Relaxed structures: Pnma LaYO3(110) on Pbcn CaNb2O6(100)

1 cell of LaYO3(110) on 2 of CaNb2O6(100), with [001] along [010]; the film is strained by −0.2% and −2.2% in the plane and +1.2% along its normal. The learned potential PET-MAD placed the film on the substrate, for up to three pairs of terminations. DFT then relaxed up to 6 Å on each side of the interface, with the rest of the substrate held and the rest of the film rigid, and the same atoms of each slab alone.

The interface (12 Ca, 16 La, 24 Nb, 120 O and 16 Y atoms), relaxed in r2SCAN+rVV10:
188
Lattice="0 5.7365 0 -10.4126 0 0 0 0 56" pbc="T T F"
Ca -6.434 4.185 6.83
Ca -1.227 4.185 6.83
O -7.246 2.338 7.615
O -2.04 2.338 7.615
O -5.349 0.3 7.821
O -0.143 0.3 7.821
O -9.829 3.453 7.753
O -4.623 3.453 7.753
O -7.862 5.35 7.918
O -2.656 5.35 7.918
Nb -6.765 1.117 8.808
Nb -1.559 1.117 8.808
Nb -9.363 4.713 8.92
Nb -4.157 4.713 8.92
O -8.476 0.835 10.002
O -3.269 0.835 10.002
O -5.86 4.96 10.052
O -0.654 4.96 10.052
O -5.861 2.091 10.228
O -0.654 2.091 10.228
O -8.458 3.67 10.275
O -3.252 3.67 10.275
Nb -9.375 1.801 11.418
Nb -4.169 1.801 11.418
Nb -6.767 3.944 11.422
Nb -1.561 3.944 11.422
O -7.869 2.479 12.41
O -2.663 2.479 12.41
O -5.266 3.258 12.41
O -0.059 3.258 12.41
O -9.922 0.541 12.562
O -4.716 0.541 12.562
O -7.319 5.195 12.562
O -2.113 5.195 12.562
Ca -6.508 1.287 13.891
Ca -1.302 1.287 13.891
Ca -9.111 4.449 13.891
Ca -3.905 4.449 13.891
O -8.3 0.541 15.22
O -3.093 0.541 15.22
O -5.697 5.195 15.22
O -0.49 5.195 15.22
O -10.353 2.479 15.372
O -5.147 2.479 15.372
O -7.75 3.258 15.372
O -2.544 3.258 15.372
Nb -8.851 1.794 16.363
Nb -3.644 1.794 16.363
Nb -6.248 3.942 16.363
Nb -1.041 3.942 16.363
O -7.163 2.077 17.527
O -1.956 2.077 17.527
O -9.766 3.659 17.527
O -4.56 3.659 17.527
O -9.766 0.791 17.745
O -4.56 0.791 17.745
O -7.163 4.945 17.745
O -1.956 4.945 17.745
Nb -6.248 1.074 18.909
Nb -1.041 1.074 18.909
Nb -8.851 4.662 18.909
Nb -3.644 4.662 18.909
O -7.75 0.39 19.901
O -2.544 0.39 19.901
O -10.353 5.347 19.901
O -5.147 5.347 19.901
O -5.697 2.327 20.053
O -0.49 2.327 20.053
O -8.3 3.41 20.053
O -3.093 3.41 20.053
Ca -9.111 1.581 21.382
Ca -3.905 1.581 21.382
Ca -6.508 4.156 21.382
Ca -1.302 4.156 21.382
O -7.319 2.327 22.71
O -2.113 2.327 22.71
O -9.922 3.41 22.71
O -4.716 3.41 22.71
O -5.266 0.39 22.862
O -0.059 0.39 22.862
O -7.869 5.347 22.862
O -2.663 5.347 22.862
Nb -9.377 4.676 23.843
Nb -4.181 4.686 23.838
Nb -6.748 1.099 23.867
Nb -1.57 1.083 23.864
O -8.427 0.822 24.969
O -3.252 0.791 25.018
O -0.667 4.953 25.037
O -0.584 2.1 25.14
O -5.873 4.993 25.056
O -3.294 3.675 25.238
O -5.887 2.158 25.262
O -8.469 3.769 25.318
Nb -9.294 1.888 26.295
Nb -4.178 1.81 26.417
Nb -1.663 3.962 26.375
Nb -6.655 3.967 26.521
O -2.592 2.379 27.335
O -0.139 3.16 27.304
O -9.8 0.575 27.417
O -7.825 2.527 27.379
O -5.117 3.391 27.419
O -4.769 0.596 27.512
O -2.064 5.1 27.671
O -7.113 5.093 27.909
Ca -9.195 4.377 28.419
La -1.066 1.405 29.015
Ca -5.06 4.988 29.27
O -9.34 2.679 29.879
O -0.226 5.205 29.946
O -3.206 0.442 30.009
Y -7.687 1.493 30.421
Y -2.2 4.362 30.575
O -4.263 3.612 31.145
O -5.962 0.301 31.244
O -1.473 2.389 31.212
La -9.464 4.13 31.725
O -7.303 3.028 31.84
La -3.83 1.461 31.922
O -8.904 0.668 32.04
O -1.612 5.175 32.456
Y -5.747 4.333 32.751
Y -0.564 1.327 32.954
O -9.792 3.01 33.72
La -7.605 1.532 33.938
O -2.446 2.075 33.961
O -4.265 5.373 34.088
O -5.46 2.547 34.16
O -7.295 4.951 34.382
La -2.138 4.333 34.541
O -0.002 0.234 34.823
Y -3.994 1.388 35.44
Y -9.2 4.257 35.441
O -8.025 2.469 36.064
O -0.725 3.523 36.392
La -5.903 4.147 36.425
O -2.432 0.299 36.623
O -3.796 3.178 36.752
O -5.505 0.65 36.987
La -0.315 1.282 36.953
O -8.616 5.35 37.311
Y -7.438 1.387 37.939
Y -2.231 4.258 37.94
O -6.259 3.164 38.568
La -4.149 1.496 38.925
O -9.37 2.124 38.891
O -0.665 5.335 39.13
O -2.028 2.474 39.25
La -8.968 4.363 39.455
O -3.737 4.991 39.488
O -6.849 0.306 39.813
Y -0.467 1.388 40.439
Y -5.673 4.257 40.441
O -4.498 2.469 41.063
O -7.61 3.523 41.391
La -2.375 4.147 41.424
O -9.317 0.299 41.622
O -0.269 3.178 41.751
O -1.978 0.65 41.986
La -7.2 1.282 41.953
O -5.089 5.35 42.31
Y -3.911 1.387 42.938
Y -9.116 4.258 42.94
O -2.731 3.164 43.568
La -0.589 1.486 43.893
O -5.85 2.135 43.881
O -7.568 5.426 44.085
O -8.912 2.465 44.235
La -5.507 4.373 44.42
O -0.244 4.975 44.456
O -3.312 0.294 44.807
Y -2.173 4.25 45.382
Y -7.346 1.441 45.524
O -1.005 2.448 46.03
O -4.104 3.473 46.438
La -9.314 4.245 46.425
O -5.708 0.265 46.552
O -7.132 3.391 46.561
O -8.915 0.682 46.923
La -3.545 1.195 47.028
O -1.532 5.434 47.254
Y -0.282 1.555 47.829
Y -5.567 4.316 47.779
O -10.145 3.548 48.517
O -2.225 2.142 48.827
O -3.961 5.203 48.889
La -1.912 4.278 49.231

The strained slab of Pnma LaYO3(110) alone (16 La, 48 O and 16 Y atoms), relaxed in r2SCAN+rVV10:
80
Lattice="0 5.7365 0 -10.4126 0 0 0 0 33.6" pbc="T T F"
La -0.756 1.397 6.826
O -9.113 2.366 7.095
O -0.49 4.97 7.129
O -2.972 0.684 7.469
Y -2.43 4.426 8.141
Y -7.527 1.465 8.199
O -1.182 2.585 8.765
La -9.576 4.069 8.967
O -4.207 3.562 9.051
O -5.986 0.537 9.439
O -7.403 3.142 9.432
O -9.033 0.633 9.498
La -3.79 1.388 9.578
O -1.678 5.338 9.929
Y -5.766 4.317 10.453
Y -0.517 1.385 10.616
O -9.814 3.175 11.186
O -2.44 2.109 11.541
La -7.59 1.511 11.558
O -4.201 5.35 11.746
O -5.517 2.562 11.88
La -2.102 4.36 12.091
O -7.265 5.008 12.09
O -10.363 0.301 12.433
Y -3.986 1.397 13.046
Y -9.191 4.265 13.048
O -8.017 2.477 13.67
O -0.716 3.532 13.998
La -5.894 4.156 14.031
O -2.423 0.308 14.229
O -3.788 3.186 14.358
O -5.497 0.659 14.593
La -0.306 1.29 14.56
O -8.608 5.358 14.918
Y -7.429 1.396 15.545
Y -2.222 4.266 15.547
O -6.25 3.172 16.175
La -4.14 1.504 16.532
O -9.362 2.132 16.498
O -0.656 5.343 16.737
O -2.019 2.482 16.857
La -8.96 4.371 17.061
O -3.729 4.999 17.095
O -6.84 0.314 17.419
Y -0.458 1.397 18.046
Y -5.664 4.265 18.047
O -4.489 2.477 18.67
O -7.602 3.532 18.998
La -2.367 4.156 19.031
O -9.308 0.308 19.229
O -0.26 3.186 19.358
O -1.969 0.659 19.593
La -7.192 1.29 19.559
O -5.08 5.358 19.917
Y -3.902 1.396 20.545
Y -9.108 4.266 20.546
O -2.723 3.172 21.174
La -0.58 1.495 21.5
O -5.842 2.143 21.488
O -7.56 5.434 21.691
O -8.903 2.474 21.841
La -5.499 4.381 22.027
O -0.236 4.983 22.063
O -3.303 0.303 22.413
Y -2.165 4.258 22.989
Y -7.337 1.449 23.13
O -0.997 2.457 23.636
O -4.096 3.482 24.044
La -9.305 4.254 24.032
O -5.699 0.273 24.159
O -7.124 3.399 24.168
O -8.907 0.69 24.529
La -3.536 1.204 24.634
O -1.524 5.443 24.861
Y -0.273 1.564 25.436
Y -5.559 4.324 25.386
O -10.137 3.557 26.123
O -2.216 2.151 26.434
O -3.952 5.212 26.495
La -1.903 4.287 26.837
